Relaxed structures: In0.125Ga0.875As/In0.3125Al0.5Ga0.1875As0.625P0.375 on In0.125Ga0.875As(001)

Each layer is strained to the substrate's lattice, and an alloy is one quasirandom cell.

Bulk In0.3125Al0.5Ga0.1875As0.625P0.375, strained in its (001) plane (8 Al, 10 As, 3 Ga, 5 In and 6 P atoms), relaxed in r2SCAN+rVV10:
32
Lattice="8.0681 0 0 0 8.0681 0 0 0 11.4357" pbc="T T T"
Al 0.008 3.987 0.603
In 8.05 0.039 0.656
Ga 4.073 0.062 0.745
In 4.026 3.988 0.707
P 5.991 0.097 2.145
As 6.179 3.939 2.141
As 2.091 0.105 2.166
As 1.883 3.925 2.166
Ga 6.1 1.974 3.603
In 6.09 6.091 3.605
Al 1.96 2.007 3.656
In 1.974 6.057 3.657
As 4.033 2.022 5.002
P 8.062 1.986 5.01
As 4.051 6.06 5.203
P 8.048 6.067 5.201
Al 8.034 0.037 6.417
Al 0.006 3.99 6.379
Ga 4.059 0.06 6.514
Al 4.026 3.99 6.474
P 6.088 0.109 7.78
As 6.07 3.922 7.78
As 1.969 0.012 7.861
As 1.999 4.024 7.863
Al 6.108 1.973 9.23
In 6.094 6.087 9.23
Al 1.967 2.009 9.273
Al 1.97 6.062 9.287
As 4.052 1.913 10.582
P 8.057 2.095 10.59
P 0.084 5.964 10.717
As 3.957 6.165 10.726

A superlattice of the two layers (10 Al, 39 As, 25 Ga, 13 In and 9 P atoms), relaxed in r2SCAN:
96
Lattice="8.0681 0 0 0 8.0681 0 0 0 34.2764" pbc="T T T"
In 0.02 0.021 0.73
Ga 0.003 4.016 0.683
Ga 4.013 0.02 0.773
Ga 4.03 4.014 0.794
As 6.078 4.099 2.111
As 1.992 4.005 2.176
As 5.968 7.99 2.189
As 2.096 0.021 2.277
Ga 2.022 6.027 3.604
Ga 6.046 6.028 3.606
Ga 2.022 2.036 3.653
In 6.049 2.032 3.652
As 0.001 6.049 5.018
As 4.033 6.032 5.021
As 0.093 2.015 5.13
As 3.944 2.025 5.132
Ga 0.018 4.055 6.467
Ga 4.021 4.054 6.456
Ga 0.017 8.043 6.468
Ga 4.019 8.042 6.459
As 6.037 4.037 7.831
As 2.036 4.052 7.856
As 2.019 8.054 7.879
As 6.051 8.066 7.855
Ga 6.037 2.034 9.249
Ga 2.034 6.04 9.249
Ga 6.034 6.037 9.244
Ga 2.036 2.034 9.25
As 0.004 2.119 10.614
As 0.012 5.958 10.581
As 4.035 2.013 10.69
As 4.021 6.061 10.658
Ga 0.03 4.061 12.096
Ga 4.022 4.059 12.061
Ga 4.019 8.05 12.096
In 0.021 8.054 12.073
As 6.038 4.139 13.429
As 2.053 4.049 13.533
As 5.971 7.97 13.525
As 2.1 8.062 13.604
In 6.033 2.048 14.942
Ga 2.056 2.028 14.952
Ga 2.053 6.048 14.996
Ga 6.025 6.03 14.973
As 0.103 2.113 16.38
As 8.062 5.961 16.355
As 4.051 6.132 16.433
As 3.953 1.948 16.453
Ga 4.067 0.025 17.927
In 8.043 0.009 17.872
Al 0.023 4.024 17.855
In 4.01 4.034 17.952
P 5.978 0.095 19.339
As 2.094 0.066 19.362
As 6.175 3.939 19.354
As 1.883 3.965 19.411
Al 1.962 1.994 20.828
Ga 6.093 1.968 20.798
In 6.084 6.094 20.805
In 1.975 6.071 20.908
As 4.025 2.018 22.185
P 8.065 1.98 22.184
As 4.062 6.059 22.415
P 8.031 6.066 22.405
Al 8.031 0.04 23.593
Al 0.004 3.981 23.555
Ga 4.059 0.064 23.698
Al 4.024 3.981 23.658
P 6.09 0.11 24.944
As 1.963 0.011 25.024
As 6.071 3.915 24.95
As 1.994 4.022 25.034
Al 1.96 2.003 26.428
Al 6.109 1.965 26.385
Al 1.963 6.064 26.444
In 6.095 6.089 26.385
As 4.051 1.895 27.71
P 8.052 2.087 27.735
P 0.081 5.971 27.873
As 3.953 6.18 27.867
Al 0 3.98 29.165
In 4.032 3.982 29.231
In 8.048 0.046 29.25
Ga 4.071 0.071 29.33
P 5.986 0.103 30.734
As 1.9 3.892 30.675
As 6.16 3.939 30.68
As 2.093 0.125 30.755
In 1.986 6.015 32.139
Al 1.973 2.042 32.234
Ga 6.083 2.002 32.165
In 6.066 6.072 32.16
P 8.05 2.088 33.532
As 4.042 2.033 33.603
P 0.009 5.969 33.657
As 4.01 6.039 33.731
